Relaxed crystal structures

Ba2YO3F (P-421m), no spin, relaxed in r2SCAN:
{"group": "P-42_1m", "cell": {"a": 6.224, "c": 13.49}, "sites": [["Ba", "4e", 0.2376, 0.7376, 0.1005], ["Ba", "4e", 0.2607, 0.7607, 0.3802], ["Y", "4e", 0.2534, 0.7534, 0.7591], ["O", "2c", 0, 0.5, 0.2859], ["O", "2c", 0, 0.5, 0.7601], ["O", "4d", 0, 0, 0.2641], ["O", "4e", 0.2994, 0.7994, 0.9176], ["F", "4e", 0.2046, 0.7046, 0.5748]]}

Ba32Y15AgO48F16 (Cm), relaxed in r2SCAN:
{"group": "Cm", "cell": {"a": 17.475, "b": 17.457, "c": 13.631, "beta": 90.07}, "sites": [["Ag", "2a", 0.1247, 0, 0.7491], ["Y", "2a", 0.6268, 0, 0.7599], ["Y", "2a", 0.8748, 0, 0.7554], ["Y", "2a", 0.3729, 0, 0.7636], ["Y", "4b", 0.3774, 0.2505, 0.7596], ["Y", "4b", 0.1233, 0.2483, 0.759], ["Y", "4b", -0.0014, 0.1239, 0.2414], ["Y", "4b", 0.5001, 0.123, 0.2392], ["Y", "4b", 0.2506, 0.1277, 0.2385], ["Y", "4b", 0.7499, 0.1269, 0.2408], ["Ba", "2a", 0.1169, 0, 0.1093], ["Ba", "2a", 0.6211, 0, 0.0995], ["Ba", "2a", 0.8792, 0, 0.0999], ["Ba", "2a", 0.3801, 0, 0.0998], ["Ba", "4b", 0.3706, 0.2517, 0.0968], ["Ba", "4b", 0.1307, 0.2501, 0.1001], ["Ba", "4b", 0.0049, 0.1232, 0.9003], ["Ba", "4b", 0.5001, 0.1331, 0.9005], ["Ba", "4b", 0.2395, 0.1119, 0.9008], ["Ba", "4b", 0.7519, 0.1198, 0.8991], ["Ba", "2a", 0.1315, 0, 0.3753], ["Ba", "2a", 0.6293, 0, 0.3809], ["Ba", "2a", 0.8696, 0, 0.3812], ["Ba", "2a", 0.3696, 0, 0.3795], ["Ba", "4b", 0.3798, 0.2486, 0.3806], ["Ba", "4b", 0.12, 0.2499, 0.3802], ["Ba", "4b", 0.0031, 0.1183, 0.6161], ["Ba", "4b", 0.4983, 0.1202, 0.62], ["Ba", "4b", 0.2503, 0.1274, 0.6203], ["Ba", "4b", 0.75, 0.1318, 0.6193], ["O", "2a", 0.1453, 0, 0.9381], ["O", "2a", 0.6511, 0, 0.9163], ["O", "2a", 0.8568, 0, 0.9133], ["O", "2a", 0.3512, 0, 0.9191], ["O", "4b", 0.4014, 0.2545, 0.9156], ["O", "4b", 0.1035, 0.248, 0.916], ["O", "4b", -0.0052, 0.1031, 0.0841], ["O", "4b", 0.5011, 0.1023, 0.0812], ["O", "4b", 0.2507, 0.1515, 0.0824], ["O", "4b", 0.7503, 0.1457, 0.082], ["O", "2a", -0.0012, 0, 0.2848], ["O", "2a", 0.5, 0, 0.2844], ["O", "4b", 0.2496, 0.2501, 0.2857], ["O", "2a", 0.2419, 0, 0.7305], ["O", "2a", 0.7514, 0, 0.7165], ["O", "4b", 0.0009, 0.2495, 0.7124], ["O", "2a", 0.007, 0, 0.7571], ["O", "2a", 0.4989, 0, 0.7605], ["O", "4b", 0.2497, 0.2494, 0.7545], ["O", "2a", 0.2517, 0, 0.2398], ["O", "2a", 0.7497, 0, 0.2432], ["O", "4b", -0.0002, 0.2506, 0.2415], ["O", "4b", 0.1249, 0.1263, 0.2619], ["O", "4b", 0.3753, 0.1248, 0.2642], ["O", "4b", 0.6249, 0.1249, 0.2642], ["O", "4b", 0.8742, 0.1253, 0.2679], ["O", "4b", 0.1245, 0.1174, 0.7438], ["O", "4b", 0.3749, 0.1244, 0.7347], ["O", "4b", 0.6248, 0.1266, 0.7374], ["O", "4b", 0.8762, 0.1246, 0.73], ["F", "2a", 0.0948, 0, 0.5539], ["F", "2a", 0.6027, 0, 0.5777], ["F", "2a", 0.8986, 0, 0.5753], ["F", "2a", 0.384, 0, 0.5789], ["F", "4b", 0.3519, 0.2465, 0.574], ["F", "4b", 0.1446, 0.2417, 0.5772], ["F", "4b", -0.0002, 0.1486, 0.4246], ["F", "4b", 0.5007, 0.1443, 0.4263], ["F", "4b", 0.2508, 0.1041, 0.4258], ["F", "4b", 0.7478, 0.1043, 0.4269]]}

Ba32Y15CuO48F16 (Cm), relaxed in r2SCAN:
{"group": "Cm", "cell": {"a": 17.399, "b": 17.377, "c": 13.666, "beta": 90.07}, "sites": [["Cu", "2a", 0.1247, 0, 0.7529], ["Y", "2a", 0.627, 0, 0.7597], ["Y", "2a", 0.877, 0, 0.7526], ["Y", "2a", 0.3713, 0, 0.7659], ["Y", "4b", 0.3774, 0.2506, 0.7587], ["Y", "4b", 0.1232, 0.2461, 0.7592], ["Y", "4b", -0.0016, 0.1238, 0.242], ["Y", "4b", 0.5002, 0.1229, 0.2384], ["Y", "4b", 0.2506, 0.1278, 0.2383], ["Y", "4b", 0.7499, 0.127, 0.24], ["Ba", "2a", 0.117, 0, 0.1094], ["Ba", "2a", 0.6219, 0, 0.0984], ["Ba", "2a", 0.8789, 0, 0.0993], ["Ba", "2a", 0.3795, 0, 0.0998], ["Ba", "4b", 0.3711, 0.2517, 0.0956], ["Ba", "4b", 0.1299, 0.2495, 0.0997], ["Ba", "4b", 0.0064, 0.119, 0.9002], ["Ba", "4b", 0.5, 0.1342, 0.9001], ["Ba", "4b", 0.237, 0.1115, 0.8998], ["Ba", "4b", 0.7532, 0.1205, 0.8981], ["Ba", "2a", 0.1318, 0, 0.376], ["Ba", "2a", 0.6289, 0, 0.3811], ["Ba", "2a", 0.8692, 0, 0.3818], ["Ba", "2a", 0.3696, 0, 0.3797], ["Ba", "4b", 0.3795, 0.2483, 0.3815], ["Ba", "4b", 0.1202, 0.2499, 0.3807], ["Ba", "4b", 0.0074, 0.1172, 0.616], ["Ba", "4b", 0.4975, 0.1205, 0.6207], ["Ba", "4b", 0.2485, 0.1227, 0.62], ["Ba", "4b", 0.7497, 0.1329, 0.6191], ["O", "2a", 0.1369, 0, 0.9354], ["O", "2a", 0.6523, 0, 0.9154], ["O", "2a", 0.8618, 0, 0.9107], ["O", "2a", 0.3501, 0, 0.9205], ["O", "4b", 0.4002, 0.2554, 0.9146], ["O", "4b", 0.1043, 0.246, 0.9157], ["O", "4b", -0.0054, 0.1032, 0.085], ["O", "4b", 0.5013, 0.1035, 0.0804], ["O", "4b", 0.25, 0.1505, 0.0822], ["O", "4b", 0.7507, 0.1447, 0.0812], ["O", "2a", -0.0012, 0, 0.286], ["O", "2a", 0.4999, 0, 0.2837], ["O", "4b", 0.2496, 0.2502, 0.2855], ["O", "2a", 0.2349, 0, 0.7394], ["O", "2a", 0.7524, 0, 0.7163], ["O", "4b", 0.0012, 0.2489, 0.7117], ["O", "2a", 0.014, 0, 0.7536], ["O", "2a", 0.4981, 0, 0.7604], ["O", "4b", 0.2493, 0.2487, 0.7542], ["O", "2a", 0.2515, 0, 0.2409], ["O", "2a", 0.7495, 0, 0.2436], ["O", "4b", -0.0001, 0.2506, 0.2428], ["O", "4b", 0.1249, 0.1263, 0.2621], ["O", "4b", 0.3754, 0.1247, 0.2643], ["O", "4b", 0.625, 0.125, 0.2643], ["O", "4b", 0.874, 0.1252, 0.2692], ["O", "4b", 0.1245, 0.1105, 0.7468], ["O", "4b", 0.3745, 0.124, 0.7355], ["O", "4b", 0.6246, 0.1277, 0.7379], ["O", "4b", 0.877, 0.1244, 0.7264], ["F", "2a", 0.1119, 0, 0.5602], ["F", "2a", 0.6024, 0, 0.5786], ["F", "2a", 0.9036, 0, 0.5741], ["F", "2a", 0.3746, 0, 0.5812], ["F", "4b", 0.3507, 0.2438, 0.5739], ["F", "4b", 0.1425, 0.2364, 0.5784], ["F", "4b", 0.0008, 0.1473, 0.425], ["F", "4b", 0.5009, 0.1429, 0.4273], ["F", "4b", 0.2509, 0.1049, 0.4251], ["F", "4b", 0.747, 0.1052, 0.4277]]}

Ba32Y15IrO48F16 (Cm), relaxed in r2SCAN:
{"group": "Cm", "cell": {"a": 17.506, "b": 17.494, "c": 13.511, "beta": 90}, "sites": [["Ir", "2a", 0.1248, 0, 0.7551], ["Y", "2a", 0.6271, 0, 0.7574], ["Y", "2a", 0.8751, 0, 0.755], ["Y", "2a", 0.3728, 0, 0.7658], ["Y", "4b", 0.3772, 0.2506, 0.7593], ["Y", "4b", 0.1232, 0.2487, 0.7592], ["Y", "4b", 0.0004, 0.1229, 0.2414], ["Y", "4b", 0.5001, 0.1232, 0.2411], ["Y", "4b", 0.2493, 0.1268, 0.2402], ["Y", "4b", 0.75, 0.1269, 0.2398], ["Ba", "2a", 0.1199, 0, 0.097], ["Ba", "2a", 0.6196, 0, 0.0991], ["Ba", "2a", 0.8817, 0, 0.0994], ["Ba", "2a", 0.3802, 0, 0.1019], ["Ba", "4b", 0.3688, 0.2492, 0.098], ["Ba", "4b", 0.1298, 0.2496, 0.0998], ["Ba", "4b", 0.0057, 0.1228, 0.8969], ["Ba", "4b", 0.4998, 0.1326, 0.9004], ["Ba", "4b", 0.2427, 0.1155, 0.8938], ["Ba", "4b", 0.7511, 0.1199, 0.8987], ["Ba", "2a", 0.1312, 0, 0.3815], ["Ba", "2a", 0.6303, 0, 0.3806], ["Ba", "2a", 0.87, 0, 0.3808], ["Ba", "2a", 0.3689, 0, 0.3809], ["Ba", "4b", 0.3797, 0.2498, 0.381], ["Ba", "4b", 0.1199, 0.2497, 0.3814], ["Ba", "4b", 0.0061, 0.1175, 0.6215], ["Ba", "4b", 0.4973, 0.1198, 0.6204], ["Ba", "4b", 0.2484, 0.1238, 0.6232], ["Ba", "4b", 0.7503, 0.1328, 0.6187], ["O", "2a", 0.1292, 0, 0.9058], ["O", "2a", 0.651, 0, 0.9155], ["O", "2a", 0.8547, 0, 0.9142], ["O", "2a", 0.3506, 0, 0.9226], ["O", "4b", 0.3998, 0.2531, 0.917], ["O", "4b", 0.1022, 0.2524, 0.9171], ["O", "4b", 0.0033, 0.0992, 0.0834], ["O", "4b", 0.5008, 0.1014, 0.0825], ["O", "4b", 0.2459, 0.1458, 0.0813], ["O", "4b", 0.7503, 0.1493, 0.0812], ["O", "2a", 0.0006, 0, 0.2878], ["O", "2a", 0.4999, 0, 0.2868], ["O", "4b", 0.2497, 0.2499, 0.2852], ["O", "2a", 0.2443, 0, 0.7413], ["O", "2a", 0.7513, 0, 0.7116], ["O", "4b", 0.0005, 0.2493, 0.7119], ["O", "2a", 0.0044, 0, 0.7595], ["O", "2a", 0.4994, 0, 0.76], ["O", "4b", 0.2498, 0.2495, 0.7587], ["O", "2a", 0.249, 0, 0.2441], ["O", "2a", 0.7498, 0, 0.2395], ["O", "4b", 0.0003, 0.2499, 0.2412], ["O", "4b", 0.125, 0.1247, 0.2683], ["O", "4b", 0.3746, 0.1248, 0.2634], ["O", "4b", 0.6251, 0.1248, 0.265], ["O", "4b", 0.8751, 0.1245, 0.2634], ["O", "4b", 0.1247, 0.12, 0.7512], ["O", "4b", 0.3744, 0.1246, 0.7385], ["O", "4b", 0.6249, 0.1261, 0.7332], ["O", "4b", 0.8762, 0.1247, 0.7289], ["F", "2a", 0.1213, 0, 0.5872], ["F", "2a", 0.5994, 0, 0.5746], ["F", "2a", 0.9048, 0, 0.5729], ["F", "2a", 0.3813, 0, 0.5803], ["F", "4b", 0.3498, 0.2435, 0.5744], ["F", "4b", 0.1456, 0.2391, 0.5773], ["F", "4b", -0.0005, 0.1464, 0.4272], ["F", "4b", 0.4994, 0.1464, 0.4262], ["F", "4b", 0.2505, 0.1029, 0.4278], ["F", "4b", 0.7503, 0.104, 0.4253]]}

LiBa32Y16O48F15 (Cm), relaxed in r2SCAN:
{"group": "Cm", "cell": {"a": 17.59, "b": 17.699, "c": 13.51, "beta": 89.84}, "sites": [["Li", "2a", 0.227, 0, 0.5414], ["Y", "2a", 0.1299, 0, 0.7507], ["Y", "2a", 0.6257, 0, 0.7627], ["Y", "2a", 0.876, 0, 0.7613], ["Y", "2a", 0.3716, 0, 0.7503], ["Y", "4b", 0.3778, 0.2515, 0.7605], ["Y", "4b", 0.1229, 0.2526, 0.7632], ["Y", "4b", -0.0003, 0.1244, 0.2378], ["Y", "4b", 0.4989, 0.1232, 0.2398], ["Y", "4b", 0.2501, 0.1263, 0.2383], ["Y", "4b", 0.7496, 0.127, 0.2418], ["Ba", "2a", 0.1186, 0, 0.0947], ["Ba", "2a", 0.6174, 0, 0.1021], ["Ba", "2a", 0.8825, 0, 0.1017], ["Ba", "2a", 0.3797, 0, 0.0965], ["Ba", "4b", 0.3691, 0.251, 0.0994], ["Ba", "4b", 0.1309, 0.2512, 0.1007], ["Ba", "4b", 0.0023, 0.1314, 0.8969], ["Ba", "4b", 0.4977, 0.1298, 0.8992], ["Ba", "4b", 0.2504, 0.1195, 0.8993], ["Ba", "4b", 0.7508, 0.1173, 0.9006], ["Ba", "2a", 0.1254, 0, 0.3686], ["Ba", "2a", 0.6304, 0, 0.3795], ["Ba", "2a", 0.8702, 0, 0.3794], ["Ba", "2a", 0.3741, 0, 0.3806], ["Ba", "4b", 0.3807, 0.2508, 0.3795], ["Ba", "4b", 0.1174, 0.2505, 0.3802], ["Ba", "4b", -0.0003, 0.1211, 0.6177], ["Ba", "4b", 0.5024, 0.1202, 0.6201], ["Ba", "4b", 0.2481, 0.1451, 0.6232], ["Ba", "4b", 0.7508, 0.1258, 0.6218], ["O", "2a", 0.1554, 0, 0.9121], ["O", "2a", 0.6485, 0, 0.9205], ["O", "2a", 0.8527, 0, 0.9195], ["O", "2a", 0.3476, 0, 0.9101], ["O", "4b", 0.4, 0.2497, 0.9179], ["O", "4b", 0.0989, 0.2538, 0.9201], ["O", "4b", 0.0023, 0.1011, 0.08], ["O", "4b", 0.4968, 0.0994, 0.0821], ["O", "4b", 0.251, 0.1505, 0.0823], ["O", "4b", 0.75, 0.1505, 0.0839], ["O", "2a", -0.003, 0, 0.2766], ["O", "2a", 0.502, 0, 0.282], ["O", "4b", 0.2494, 0.2488, 0.2894], ["O", "2a", 0.2521, 0, 0.6839], ["O", "2a", 0.7507, 0, 0.7223], ["O", "4b", 0.0009, 0.2503, 0.7159], ["O", "2a", 0.0034, 0, 0.7558], ["O", "2a", 0.4985, 0, 0.7592], ["O", "4b", 0.2503, 0.255, 0.7614], ["O", "2a", 0.2495, 0, 0.2334], ["O", "2a", 0.7493, 0, 0.2405], ["O", "4b", -0.0009, 0.2506, 0.2375], ["O", "4b", 0.125, 0.1272, 0.2638], ["O", "4b", 0.374, 0.1248, 0.267], ["O", "4b", 0.6242, 0.1258, 0.2632], ["O", "4b", 0.8747, 0.1257, 0.2613], ["O", "4b", 0.1287, 0.1272, 0.7461], ["O", "4b", 0.3734, 0.1263, 0.7357], ["O", "4b", 0.6243, 0.1236, 0.7388], ["O", "4b", 0.8769, 0.1242, 0.7402], ["F", "2a", 0.608, 0, 0.5762], ["F", "2a", 0.8906, 0, 0.5766], ["F", "2a", 0.4087, 0, 0.5723], ["F", "4b", 0.3533, 0.2566, 0.5749], ["F", "4b", 0.1456, 0.2579, 0.5762], ["F", "4b", -0.0044, 0.1488, 0.4216], ["F", "4b", 0.4995, 0.1468, 0.4244], ["F", "4b", 0.2532, 0.0818, 0.4445], ["F", "4b", 0.7503, 0.1011, 0.425]]}

Ba32Y16CuO48F15 (Cm), relaxed in r2SCAN:
{"group": "Cm", "cell": {"a": 17.609, "b": 17.599, "c": 13.578, "beta": 90.18}, "sites": [["Cu", "2a", 0.1227, 0, 0.5681], ["Y", "2a", 0.126, 0, 0.7726], ["Y", "2a", 0.6266, 0, 0.758], ["Y", "2a", 0.873, 0, 0.7608], ["Y", "2a", 0.3733, 0, 0.7584], ["Y", "4b", 0.3758, 0.2488, 0.7594], ["Y", "4b", 0.123, 0.2498, 0.76], ["Y", "4b", -0.0008, 0.1245, 0.2387], ["Y", "4b", 0.5015, 0.1231, 0.2408], ["Y", "4b", 0.252, 0.128, 0.2363], ["Y", "4b", 0.7506, 0.1265, 0.2421], ["Ba", "2a", 0.1153, 0, 0.0998], ["Ba", "2a", 0.6214, 0, 0.1002], ["Ba", "2a", 0.8789, 0, 0.1002], ["Ba", "2a", 0.3842, 0, 0.1005], ["Ba", "4b", 0.37, 0.252, 0.1002], ["Ba", "4b", 0.1317, 0.2517, 0.1001], ["Ba", "4b", -0.0022, 0.1344, 0.8995], ["Ba", "4b", 0.5007, 0.1292, 0.8999], ["Ba", "4b", 0.2537, 0.1199, 0.9007], ["Ba", "4b", 0.7488, 0.1186, 0.8996], ["Ba", "2a", 0.1343, 0, 0.3597], ["Ba", "2a", 0.6316, 0, 0.381], ["Ba", "2a", 0.8721, 0, 0.3807], ["Ba", "2a", 0.3699, 0, 0.3786], ["Ba", "4b", 0.3804, 0.2489, 0.3801], ["Ba", "4b", 0.1206, 0.2484, 0.3796], ["Ba", "4b", -0.0038, 0.1232, 0.6211], ["Ba", "4b", 0.4998, 0.1197, 0.6195], ["Ba", "4b", 0.249, 0.1298, 0.6198], ["Ba", "4b", 0.7497, 0.1303, 0.6203], ["O", "2a", 0.1541, 0, 0.9259], ["O", "2a", 0.6479, 0, 0.9163], ["O", "2a", 0.8478, 0, 0.9176], ["O", "2a", 0.3554, 0, 0.9173], ["O", "4b", 0.3985, 0.247, 0.9171], ["O", "4b", 0.1, 0.2521, 0.9176], ["O", "4b", -0.0041, 0.1024, 0.0808], ["O", "4b", 0.5036, 0.1, 0.083], ["O", "4b", 0.2528, 0.154, 0.0802], ["O", "4b", 0.7498, 0.146, 0.0833], ["O", "2a", 0.0003, 0, 0.279], ["O", "2a", 0.5008, 0, 0.2867], ["O", "4b", 0.2507, 0.2499, 0.284], ["O", "2a", 0.2484, 0, 0.7208], ["O", "2a", 0.7498, 0, 0.7147], ["O", "4b", -0.0007, 0.2509, 0.716], ["O", "2a", -0.0004, 0, 0.7638], ["O", "2a", 0.5, 0, 0.7571], ["O", "4b", 0.2494, 0.2488, 0.7598], ["O", "2a", 0.2513, 0, 0.2334], ["O", "2a", 0.7508, 0, 0.2432], ["O", "4b", 0.0007, 0.2505, 0.2392], ["O", "4b", 0.1257, 0.1261, 0.2553], ["O", "4b", 0.3763, 0.1246, 0.2603], ["O", "4b", 0.626, 0.1255, 0.267], ["O", "4b", 0.8753, 0.1256, 0.265], ["O", "4b", 0.1228, 0.1242, 0.74], ["O", "4b", 0.3745, 0.1245, 0.7339], ["O", "4b", 0.6251, 0.1252, 0.7356], ["O", "4b", 0.8742, 0.1256, 0.7392], ["F", "2a", 0.6028, 0, 0.5748], ["F", "2a", 0.896, 0, 0.5775], ["F", "2a", 0.3954, 0, 0.574], ["F", "4b", 0.3536, 0.2521, 0.5755], ["F", "4b", 0.1466, 0.2496, 0.5756], ["F", "4b", -0.001, 0.1491, 0.4235], ["F", "4b", 0.4999, 0.1483, 0.4252], ["F", "4b", 0.254, 0.1058, 0.4198], ["F", "4b", 0.7521, 0.1028, 0.4264]]}
